Relaxed structures from a DFT study of an O vacancy near the interface of amorphous Al2O3 on amorphous InGa3Zn2O8

They can include metastable forms and reference structures, such as a clean host or a free molecule. Learned potentials proposed many of the starting structures, and made any amorphous part.

A reaction's end (Al52Ga30HIn10O157Zn20, charge +1), relaxed in r2SCAN:
270
Lattice="11 0 0 0 11 0 0 0 25.3497" pbc="T T T"
Ga 8.357 3.91 0.232
O 7.863 9.383 0.225
O 0.278 9.908 0.287
In 2.514 3.905 0.428
Zn 7.548 0.333 0.719
Zn 3.603 0.677 0.681
O 5.603 7.193 0.726
Ga 9.579 9.096 0.929
Ga 5.538 5.237 0.964
Ga 3.432 7.34 1.008
O 5.789 3.197 1.209
O 3.679 5.468 1.164
O 8.937 5.469 1.16
In 10.972 6.194 1.249
O 1.508 7.726 1.2
O 8.97 2.826 1.616
O 2.984 2.293 1.672
Zn 10.916 2.877 1.688
O 3.285 10.104 1.728
O 0.355 0.996 1.762
Zn 1.436 9.698 1.903
O 8.968 10.559 2.143
O 6.257 0.357 2.188
O 0.769 4.471 2.33
O 9.851 7.801 2.328
Ga 6.021 2.102 2.625
O 5.995 5.51 2.807
Zn 8.286 6.41 2.762
O 3.919 7.82 2.787
Ga 10.277 0.39 3.148
O 7.242 8 3.116
Zn 8.673 3.685 3.274
Ga 5.607 7.285 3.342
Ga 3.845 9.868 3.449
Ga 2.801 2.018 3.452
In 7.272 10.016 3.473
O 0.358 9.836 3.592
O 4.625 2.552 3.866
Zn 4.745 4.586 3.901
O 0.924 6.724 3.888
O 7.256 2.466 3.953
Ga 10.685 8.079 3.965
O 2.859 0.352 4.13
Ga 1.242 4.819 4.081
O 9.986 1.858 4.28
O 8.71 5.248 4.306
Zn 2.772 7.143 4.324
O 5.405 9.779 4.411
O 1.732 2.949 4.582
O 3.083 5.217 4.686
O 8.622 10.691 4.949
O 2.935 8.919 5.04
Zn 1.582 10.348 5.098
Ga 8.289 1.535 5.216
O 5.145 7.225 5.173
Ga 5.459 2.463 5.564
O 5.875 4.271 5.631
O 10.029 8.026 5.654
Zn 10.696 2.898 5.843
O 0.499 4.698 5.833
Ga 4.602 8.858 5.976
O 6.631 1.175 6.14
In 7.793 4.994 6.2
Zn 4.78 5.862 6.419
O 8.743 2.874 6.51
In 2.419 3.875 6.53
Zn 10.725 6.331 6.59
O 4.016 2.432 6.742
In 9.092 9.587 6.703
O 0.557 10.334 6.678
O 4.511 10.45 7.011
O 7.061 9.172 7.213
O 0.929 2.433 7.431
O 1.319 7.072 7.443
Ga 6.292 10.823 7.386
O 9.162 5.751 7.489
Zn 1.611 0.605 7.656
O 6.297 6.003 7.664
Ga 0.844 8.768 7.728
O 3.614 5.095 7.759
O 4.2 8.039 7.79
O 8.811 0.264 8.104
Ga 4.434 1.916 8.452
In 8.001 2.228 8.479
O 10.121 8.903 8.482
O 6.105 1.157 8.724
Zn 2.846 6.715 8.687
Ga 3.849 9.771 8.687
In 6.164 7.826 8.768
O 3.12 0.755 8.901
Ga 5.431 4.836 8.949
O 2.017 9.535 8.874
O 7.107 4 9.141
Ga 0.316 2.696 9.184
Zn 8.774 5.126 9.251
O 9.617 3.222 9.562
O 4.486 3.296 9.664
O 5.457 9.684 9.658
O 0.172 0.899 9.826
O 1.538 3.945 9.784
Ga 9.545 10.927 9.805
Ga 9.543 7.92 9.909
O 4.854 6.289 9.985
O 7.795 7.402 9.964
Zn 1.831 0.017 10.315
O 10.086 6.236 10.333
Zn 6.277 0.21 10.592
O 8.176 0.996 10.611
O 2.071 6.93 10.591
Ga 3.02 3.341 10.746
O 9.806 9.477 11.02
In 0.739 5.378 11.18
O 2.916 9.812 11.31
O 2.4 1.762 11.488
In 9.083 2.62 11.67
Zn 7.81 6.408 11.662
Ga 4.39 6.341 11.771
Ga 2.154 8.281 11.863
O 5.227 0.981 12.032
O 3.369 4.691 11.992
O 0.022 3.458 12.127
O 8.326 4.623 12.088
O 6.048 6.87 12.422
Zn 3.549 0.197 12.481
Ga 0.972 1.638 12.726
O 3.463 7.479 12.948
Ga 9.845 9.075 12.866
O 10.158 1.175 12.995
O 8.491 7.825 12.989
O 0.618 8.318 13.001
Ga 5.907 2.047 13.314
O 0.693 5.652 13.286
H 5.113 3.458 13.359
O 1.833 0.112 13.483
O 7.651 2.535 13.459
Ga 6.721 8.247 13.504
Zn 3.477 3.874 13.716
O 6.62 10.042 13.707
Al 8.133 4.234 13.769
Al 0.273 4.076 13.895
O 1.589 2.84 14
Al 0.724 7.069 14.287
O 9.786 9.946 14.5
O 9.656 3.97 14.603
O 7.509 5.579 14.735
Ga 9.664 0.802 14.755
Al 3.754 7.507 14.763
O 4.188 5.675 14.941
O 3.402 9.328 15.041
O 5.523 1.424 15.067
O 5.771 7.608 15.057
Al 2.033 10.499 15.103
Al 6.519 10.902 15.207
O 2.117 6.858 15.294
O 10.361 7.247 15.363
Al 5.862 5.79 15.562
O 3.309 3.453 15.65
Al 8.759 6.521 15.749
O 8.113 0.463 15.832
O 0.894 4.317 15.815
O 10.699 1.912 15.926
Al 1.602 2.534 15.858
Al 2.588 5.2 15.903
O 2.397 0.957 16.036
Al 10.031 8.943 16.028
O 8.298 8.232 16.089
O 0.754 9.669 16.052
Al 4.835 2.695 16.186
O 5.912 4.103 16.346
Al 9.904 3.574 16.408
O 5.807 9.848 16.423
Al 6.611 8.236 16.702
Al 4.139 9.396 16.673
O 9.062 5.181 16.889
O 8.207 2.876 16.957
O 4.151 7.684 17.011
O 6.761 6.361 17.107
Al 7.396 4.426 17.316
Al 8.059 1.217 17.467
O 2.677 5.346 17.64
O 4.439 1.957 17.686
O 3.021 10.208 17.653
O 1.681 2.598 17.782
Al 1.277 9.643 17.773
Al 2.813 1.031 17.934
O 10.283 9.12 18.068
O 10.446 3.487 18.192
Al 2.991 7.024 18.172
O 1.51 7.976 18.241
O 6.646 0.607 18.311
O 9.484 0.81 18.438
Al 1.319 4.361 18.394
O 6.913 8.54 18.428
Al 0.048 1.815 18.52
O 1.03 0.234 18.567
O 0.221 5.742 18.575
Al 7.34 6.842 18.902
O 7.607 4.795 19.041
Al 9.561 5.076 18.954
O 9.091 6.884 19.043
Al 10.862 7.445 18.951
Al 5.26 1.56 19.235
Al 9.563 10.251 19.328
Al 6.48 10.061 19.381
O 3.516 0.944 19.683
O 4.832 9.359 19.668
O 3.567 6.817 19.802
O 6.084 2.921 20.133
O 1.985 4.265 20.1
O 6.062 6.447 20.069
O 0.582 1.917 20.236
O 8.072 10.06 20.206
Al 1.095 0.168 20.474
Al 6.244 4.71 20.528
O 5.849 0.47 20.62
O 2.199 9.75 20.579
O 9.878 4.723 20.672
O 0.285 7.507 20.672
Al 5.018 7.839 20.657
Al 3.878 10.467 20.689
O 10.548 10.34 20.754
Al 3.046 5.515 20.85
Al 1.396 3.039 21.267
O 4.473 4.606 21.389
Al 6.684 1.826 21.498
Al 0.137 5.845 21.548
Al 1.826 8.167 21.543
O 6.368 8.58 21.616
O 1.894 6.269 21.946
O 3.69 8.229 21.895
Al 7.715 9.582 21.888
O 8.36 2.359 21.98
O 7.283 4.895 22.029
Al 8.97 4.23 22.154
O 1.112 0.422 22.265
O 2.779 2.463 22.264
O 0.488 3.991 22.403
O 4.019 10.948 22.483
Al 10.726 10.194 22.589
Al 4.226 3.402 22.671
O 9.202 9.07 22.715
O 7.207 0.114 22.847
O 5.718 2.468 22.848
O 9.864 6.048 22.769
O 0.915 8.848 23.039
Al 2.581 0.834 23.052
Al 6.656 5.779 23.446
O 5.08 6.4 23.414
Al 8.544 1.375 23.474
Al 4.29 7.921 23.498
Al 5.476 10.816 23.533
Al 9.323 7.487 23.555
O 10.046 0.489 23.874
O 9.322 3.781 23.953
Al 0.087 3.98 24.085
O 7.656 7.123 24.051
O 5.462 9.154 24.15
O 4.109 3.5 24.43
O 2.958 8.023 24.647
O 2.159 0.558 24.702
Al 5.765 2.611 24.775
O 6.69 4.588 24.827
Al 1.131 8.4 24.788
O 5.179 0.877 24.908
O 7.589 1.925 24.873
O 0.969 5.181 25.005
O 10.343 7.714 24.993
O 0.565 2.607 25.09
Al 6.652 8.205 25.077
Al 0.452 0.761 25.239

A reaction's end (Al52Ga30HIn10O157Zn20, charge +1), relaxed in r2SCAN:
270
Lattice="11 0 0 0 11 0 0 0 25.3497" pbc="T T T"
Ga 8.353 3.904 0.232
O 7.857 9.38 0.23
O 0.276 9.907 0.287
In 2.514 3.907 0.427
Zn 7.542 0.332 0.717
Zn 3.601 0.676 0.684
O 5.598 7.194 0.733
Ga 9.577 9.095 0.929
Ga 5.535 5.239 0.972
Ga 3.431 7.342 1.017
O 5.788 3.199 1.217
O 3.676 5.468 1.172
O 8.932 5.467 1.153
In 10.966 6.191 1.243
O 1.505 7.724 1.204
O 8.973 2.821 1.613
O 2.988 2.296 1.673
Zn 10.921 2.881 1.686
O 3.288 10.099 1.729
O 0.354 0.998 1.762
Zn 1.438 9.697 1.898
O 8.967 10.559 2.139
O 6.255 0.361 2.189
O 0.764 4.478 2.335
O 9.85 7.796 2.327
Ga 6.02 2.104 2.634
O 5.993 5.515 2.816
Zn 8.28 6.408 2.751
O 3.917 7.82 2.802
Ga 10.273 0.392 3.145
O 7.243 7.999 3.129
Zn 8.684 3.669 3.276
Ga 5.606 7.289 3.361
Ga 2.806 2.022 3.452
Ga 3.846 9.865 3.453
In 7.271 10.018 3.469
O 0.355 9.835 3.581
O 4.629 2.551 3.882
Zn 4.749 4.585 3.911
O 0.935 6.732 3.909
O 7.256 2.462 3.964
Ga 10.687 8.079 3.96
O 2.861 0.355 4.125
Ga 1.248 4.827 4.084
O 9.983 1.863 4.276
O 8.723 5.246 4.289
Zn 2.78 7.153 4.36
O 5.408 9.786 4.41
O 1.736 2.954 4.579
O 3.089 5.22 4.697
O 8.623 10.698 4.94
O 2.945 8.934 5.061
Zn 1.575 10.353 5.082
Ga 8.29 1.537 5.229
O 5.146 7.237 5.194
Ga 5.47 2.461 5.582
O 5.886 4.275 5.634
O 10.033 8.032 5.651
Zn 10.727 2.883 5.826
O 0.509 4.696 5.84
Ga 4.623 8.887 5.992
O 6.649 1.189 6.183
In 7.806 5 6.174
Zn 4.798 5.865 6.436
O 8.758 2.888 6.511
In 2.437 3.886 6.533
Zn 10.736 6.334 6.579
O 0.524 10.362 6.641
In 9.077 9.586 6.689
O 4.037 2.456 6.772
O 4.538 10.475 7.027
O 7.049 9.168 7.195
O 0.97 2.408 7.4
O 1.318 7.096 7.432
O 9.155 5.786 7.464
Ga 6.319 10.837 7.458
Zn 1.678 0.577 7.619
O 6.31 5.988 7.685
Ga 0.833 8.794 7.683
O 3.62 5.11 7.772
O 4.205 8.062 7.813
O 8.744 0.258 8.103
Ga 4.447 1.962 8.495
In 8.002 2.263 8.475
O 10.125 8.947 8.48
Zn 2.843 6.733 8.679
Ga 3.866 9.801 8.703
O 6.116 1.205 8.767
In 6.175 7.836 8.764
O 2.012 9.626 8.776
O 3.147 0.786 8.922
Ga 5.445 4.853 8.988
Ga 0.365 2.702 9.14
O 7.127 4.022 9.24
Zn 8.792 5.164 9.226
O 9.664 3.261 9.488
O 5.506 9.726 9.634
O 4.494 3.327 9.73
O 0.138 0.93 9.834
O 1.567 3.946 9.773
Ga 9.535 10.926 9.78
O 7.823 7.41 9.941
Ga 9.576 7.933 9.9
O 4.87 6.323 9.995
Zn 1.808 0.051 10.287
O 10.124 6.249 10.306
Zn 6.289 0.252 10.647
O 8.21 1.05 10.611
O 2.049 6.964 10.565
Ga 3.01 3.348 10.812
O 9.807 9.492 11.017
In 0.775 5.388 11.191
O 2.877 9.79 11.235
O 2.376 1.736 11.481
In 9.246 2.643 11.559
Zn 7.848 6.425 11.629
Ga 4.391 6.352 11.773
Ga 2.137 8.28 11.865
O 3.272 4.774 12.003
O 5.206 0.875 12.096
O 0.102 3.448 12.099
O 8.473 4.64 12.059
H 6.954 3.304 12.309
O 6.08 6.79 12.442
Zn 3.512 0.123 12.454
Ga 0.986 1.615 12.754
O 3.491 7.522 12.93
Ga 9.846 9.074 12.861
O 10.117 1.225 13.029
O 8.51 7.808 12.97
O 0.608 8.296 13.006
O 7.148 2.889 13.171
O 0.544 5.639 13.3
Ga 5.302 2.179 13.371
O 1.799 0.052 13.471
Ga 6.738 8.209 13.504
Zn 3.763 3.906 13.702
Al 8.16 4.34 13.742
O 6.657 9.995 13.692
Al 0.246 4.032 13.906
O 1.514 2.787 14.053
Al 0.671 7.046 14.299
O 9.821 9.936 14.498
O 9.588 3.782 14.564
O 7.541 5.632 14.733
Ga 9.718 0.778 14.799
Al 3.746 7.5 14.752
O 4.203 5.662 14.911
O 3.39 9.316 15.04
O 5.538 1.428 15.12
O 5.768 7.606 15.058
Al 2.031 10.492 15.109
O 2.108 6.82 15.243
Al 6.516 10.914 15.152
O 10.346 7.244 15.42
Al 5.871 5.801 15.56
O 3.254 3.48 15.707
O 8.113 0.48 15.793
O 0.807 4.304 15.82
Al 8.724 6.557 15.844
Al 1.604 2.525 15.869
Al 2.555 5.175 15.885
O 2.411 0.947 16.037
O 10.707 1.86 16.014
Al 10.043 8.95 16.046
O 8.3 8.289 16.098
O 0.758 9.671 16.07
Al 4.803 2.716 16.192
Al 9.913 3.547 16.413
O 5.906 4.127 16.357
O 5.802 9.862 16.392
Al 6.614 8.273 16.691
Al 4.141 9.396 16.663
O 9.064 5.144 16.872
O 8.2 2.853 16.965
O 4.142 7.675 16.995
O 6.824 6.387 17.076
Al 7.401 4.395 17.32
Al 8.045 1.193 17.453
O 2.644 5.352 17.623
O 4.43 1.98 17.704
O 3.031 10.201 17.661
O 1.672 2.59 17.79
Al 1.288 9.638 17.788
Al 2.817 1.032 17.939
O 10.285 9.113 18.079
O 10.433 3.477 18.209
Al 2.987 7.015 18.164
O 1.509 7.967 18.24
O 6.635 0.593 18.308
O 9.467 0.787 18.435
Al 1.311 4.349 18.399
O 6.894 8.544 18.424
Al 0.036 1.798 18.501
O 1.029 0.226 18.571
O 0.215 5.732 18.589
Al 7.335 6.846 18.892
Al 10.86 7.438 18.948
O 7.6 4.794 19.035
Al 9.557 5.061 18.955
O 9.086 6.877 19.01
Al 5.257 1.56 19.237
Al 9.553 10.239 19.335
Al 6.473 10.064 19.386
O 3.515 0.936 19.689
O 4.83 9.356 19.682
O 3.567 6.808 19.795
O 6.082 2.923 20.135
O 1.985 4.256 20.099
O 6.06 6.447 20.06
O 0.569 1.911 20.23
O 8.062 10.038 20.212
Al 1.083 0.167 20.475
Al 6.239 4.711 20.528
O 5.856 0.473 20.623
O 2.186 9.744 20.579
O 9.861 4.728 20.677
O 0.269 7.508 20.672
Al 5.013 7.833 20.662
Al 3.865 10.458 20.693
Al 3.039 5.511 20.846
O 10.537 10.339 20.762
Al 1.388 3.03 21.262
O 4.469 4.609 21.391
Al 6.68 1.83 21.498
Al 0.126 5.843 21.546
Al 1.814 8.162 21.543
O 6.361 8.563 21.633
O 1.884 6.266 21.937
O 3.68 8.221 21.895
Al 7.706 9.572 21.897
O 8.354 2.357 21.984
O 7.275 4.896 22.031
Al 8.962 4.227 22.159
O 1.107 0.42 22.267
O 2.773 2.461 22.264
O 0.481 3.987 22.397
O 4.014 10.944 22.484
Al 10.719 10.191 22.593
Al 4.221 3.401 22.671
O 9.197 9.066 22.722
O 5.713 2.467 22.849
O 9.861 6.045 22.776
O 7.204 0.107 22.856
O 0.91 8.845 23.041
Al 2.577 0.833 23.053
O 5.073 6.399 23.423
Al 8.538 1.37 23.476
Al 6.649 5.778 23.45
Al 4.285 7.921 23.499
Al 5.471 10.816 23.536
Al 9.318 7.483 23.561
O 10.041 0.487 23.877
O 9.319 3.778 23.954
Al 0.085 3.978 24.081
O 7.65 7.119 24.057
O 5.454 9.155 24.156
O 4.105 3.5 24.43
O 2.157 0.557 24.704
O 2.955 8.022 24.652
Al 5.761 2.614 24.777
O 6.683 4.585 24.83
Al 1.129 8.398 24.79
O 5.176 0.879 24.909
O 7.585 1.926 24.875
O 0.968 5.179 25.003
O 10.34 7.713 24.996
O 0.565 2.607 25.089
Al 6.645 8.204 25.08
Al 0.449 0.761 25.239

A reaction's end (Al52Ga30HIn10O157Zn20, charge +1), relaxed in HSE06:
270
Lattice="11 0 0 0 11 0 0 0 25.3497" pbc="T T T"
Ga 8.365 3.949 0.222
O 7.865 9.372 0.218
O 0.274 9.906 0.278
In 2.533 3.902 0.396
Zn 7.522 0.312 0.702
Zn 3.589 0.686 0.671
O 5.6 7.193 0.678
Ga 5.539 5.245 0.946
Ga 9.579 9.093 0.923
Ga 3.443 7.337 0.979
O 3.683 5.468 1.118
O 8.94 5.504 1.139
O 5.793 3.196 1.196
In 10.972 6.199 1.23
O 1.513 7.72 1.173
O 8.978 2.869 1.597
Zn 10.927 2.893 1.649
O 0.337 1.006 1.732
O 2.966 2.311 1.666
O 3.275 10.13 1.746
Zn 1.435 9.687 1.886
O 8.967 10.549 2.145
O 6.269 0.365 2.199
O 0.726 4.497 2.342
O 9.866 7.807 2.322
Ga 6.034 2.111 2.618
O 3.93 7.822 2.75
O 5.979 5.527 2.784
Zn 8.293 6.425 2.759
Ga 10.278 0.402 3.12
O 7.235 8.012 3.095
Zn 8.672 3.681 3.273
Ga 5.606 7.298 3.333
Ga 2.812 2.036 3.45
Ga 3.849 9.898 3.455
In 7.277 10.017 3.471
O 0.357 9.851 3.581
O 7.265 2.463 3.947
O 4.637 2.563 3.855
Zn 4.756 4.598 3.904
O 0.927 6.748 3.9
Ga 10.688 8.097 3.962
O 2.869 0.378 4.14
Ga 1.24 4.839 4.076
O 9.982 1.836 4.286
O 8.68 5.25 4.3
Zn 2.785 7.152 4.281
O 5.411 9.765 4.396
O 1.743 2.97 4.573
O 3.083 5.227 4.668
O 2.948 8.929 5.007
O 8.583 10.684 4.973
Zn 1.585 10.342 5.084
Ga 8.28 1.529 5.217
O 5.134 7.221 5.157
Ga 5.447 2.471 5.562
O 5.877 4.274 5.63
O 10.019 8.052 5.644
Zn 10.684 2.914 5.847
O 0.499 4.707 5.819
Ga 4.598 8.853 5.96
O 6.615 1.187 6.135
In 7.788 4.982 6.19
Zn 4.781 5.873 6.432
O 8.733 2.864 6.511
In 2.414 3.888 6.51
Zn 10.72 6.347 6.582
O 4.01 2.447 6.74
In 9.074 9.583 6.713
O 0.601 10.339 6.692
O 4.514 10.44 6.996
O 7.06 9.182 7.236
O 0.927 2.47 7.442
Ga 6.285 10.83 7.375
O 9.154 5.733 7.464
O 1.29 7.093 7.465
Zn 1.594 0.644 7.663
O 3.587 5.101 7.745
O 6.29 6.001 7.676
O 4.207 8.035 7.773
Ga 0.843 8.792 7.757
O 8.812 0.27 8.113
Ga 4.428 1.918 8.444
In 8.003 2.226 8.489
O 10.111 8.912 8.485
O 6.099 1.158 8.717
Zn 2.822 6.714 8.686
Ga 3.852 9.764 8.664
In 6.155 7.826 8.773
O 3.121 0.746 8.884
O 2.038 9.502 8.912
Ga 5.434 4.838 8.961
O 7.104 3.991 9.129
Ga 0.316 2.705 9.2
Zn 8.775 5.128 9.233
O 9.614 3.218 9.573
O 4.463 3.301 9.647
O 5.443 9.682 9.653
O 0.187 0.893 9.797
O 1.525 3.945 9.829
Ga 9.549 10.941 9.812
Ga 9.526 7.931 9.912
O 4.859 6.285 9.997
O 7.787 7.391 9.957
Zn 1.855 0.014 10.316
O 10.08 6.248 10.328
Zn 6.263 0.221 10.59
O 8.185 1.009 10.617
O 2.071 6.904 10.622
Ga 3.019 3.343 10.762
O 9.79 9.481 11.025
In 0.708 5.382 11.193
O 2.89 9.805 11.358
O 2.393 1.76 11.498
In 9.084 2.625 11.687
Zn 7.797 6.416 11.678
Ga 4.391 6.334 11.782
Ga 2.155 8.261 11.886
O 3.419 4.67 12.007
O 5.233 0.982 12.055
O 0.01 3.46 12.145
O 8.327 4.626 12.103
O 6.04 6.882 12.435
Zn 3.554 0.184 12.503
Ga 0.983 1.637 12.755
Ga 9.844 9.067 12.873
O 10.169 1.182 13.013
O 3.461 7.46 12.97
O 8.478 7.838 12.993
O 0.607 8.301 13.009
Ga 5.921 2.037 13.34
O 0.691 5.644 13.294
H 5.146 3.459 13.408
O 1.844 0.125 13.522
O 7.659 2.541 13.461
Ga 6.714 8.248 13.524
Zn 3.494 3.883 13.741
O 6.607 10.038 13.74
Al 8.139 4.235 13.781
Al 0.271 4.07 13.907
O 1.595 2.85 14.014
Al 0.717 7.056 14.297
O 9.789 9.942 14.506
O 9.658 3.974 14.62
Ga 9.669 0.798 14.767
O 7.511 5.571 14.754
Al 3.747 7.495 14.789
O 4.188 5.668 14.966
O 5.533 1.42 15.091
O 5.776 7.599 15.078
O 3.402 9.318 15.057
Al 2.04 10.496 15.132
Al 6.519 10.895 15.236
O 2.109 6.84 15.301
O 10.352 7.24 15.368
Al 5.864 5.786 15.581
O 3.311 3.45 15.671
O 8.116 0.464 15.841
O 0.894 4.311 15.832
Al 8.752 6.516 15.773
O 10.701 1.912 15.932
Al 1.603 2.535 15.872
Al 2.586 5.192 15.921
Al 10.035 8.936 16.027
O 2.396 0.959 16.055
O 8.304 8.23 16.106
O 0.752 9.662 16.061
Al 4.836 2.692 16.205
Al 9.91 3.569 16.419
O 5.914 4.1 16.366
O 5.805 9.834 16.444
Al 6.619 8.229 16.716
Al 4.138 9.379 16.687
O 9.067 5.174 16.904
O 8.215 2.873 16.97
O 4.134 7.666 17.009
O 6.775 6.356 17.114
Al 7.404 4.42 17.324
Al 8.063 1.215 17.476
O 3.01 10.199 17.646
O 4.441 1.947 17.698
O 2.667 5.34 17.654
O 1.681 2.593 17.793
Al 1.27 9.634 17.781
Al 2.815 1.023 17.94
O 10.289 9.115 18.075
O 10.454 3.485 18.201
Al 2.98 7.016 18.177
O 6.654 0.598 18.318
O 1.505 7.971 18.251
O 9.494 0.811 18.435
Al 1.31 4.354 18.4
O 6.906 8.522 18.443
Al 0.056 1.812 18.52
O 1.029 0.228 18.572
O 0.219 5.739 18.588
Al 7.342 6.828 18.913
O 7.607 4.791 19.047
Al 9.561 5.074 18.958
O 9.092 6.877 19.048
Al 10.858 7.44 18.96
Al 5.265 1.54 19.239
Al 9.576 10.255 19.323
Al 6.482 10.045 19.401
O 4.821 9.356 19.649
O 3.52 0.925 19.684
O 3.575 6.808 19.799
O 6.087 2.909 20.136
O 1.985 4.265 20.102
O 6.064 6.435 20.078
O 0.59 1.913 20.235
O 8.087 10.067 20.194
Al 1.096 0.166 20.473
Al 6.243 4.698 20.531
O 5.859 0.46 20.622
Al 5.02 7.837 20.641
O 2.189 9.743 20.576
O 9.877 4.719 20.675
O 0.282 7.5 20.677
Al 3.868 10.444 20.686
Al 3.051 5.51 20.849
O 10.55 10.341 20.753
Al 1.401 3.037 21.263
O 4.471 4.591 21.386
Al 6.694 1.816 21.493
Al 0.143 5.836 21.544
Al 1.822 8.162 21.537
O 6.373 8.609 21.563
O 1.901 6.272 21.937
O 3.693 8.243 21.876
Al 7.724 9.591 21.873
O 8.363 2.361 21.979
O 7.282 4.887 22.028
Al 8.969 4.23 22.152
O 1.111 0.417 22.259
O 2.778 2.456 22.261
O 0.499 3.997 22.394
O 4.016 10.947 22.472
Al 10.727 10.193 22.582
Al 4.235 3.38 22.657
O 9.204 9.07 22.703
O 7.216 0.117 22.834
O 5.721 2.444 22.843
O 9.873 6.044 22.767
Al 2.579 0.827 23.041
O 0.913 8.846 23.032
Al 6.655 5.784 23.433
O 5.09 6.422 23.371
Al 8.546 1.378 23.469
Al 9.333 7.489 23.54
Al 4.296 7.937 23.479
Al 5.48 10.83 23.509
O 10.046 0.488 23.861
O 9.326 3.781 23.946
O 7.661 7.128 24.02
Al 0.09 3.977 24.071
O 5.477 9.164 24.117
O 4.121 3.488 24.412
O 2.967 8.038 24.632
O 2.155 0.553 24.689
Al 5.774 2.597 24.769
O 6.694 4.602 24.821
Al 1.131 8.404 24.777
O 5.179 0.868 24.901
O 7.588 1.912 24.865
O 0.972 5.159 25.011
O 10.346 7.718 24.98
Al 6.655 8.205 25.045
O 0.571 2.602 25.063
Al 0.447 0.76 25.22
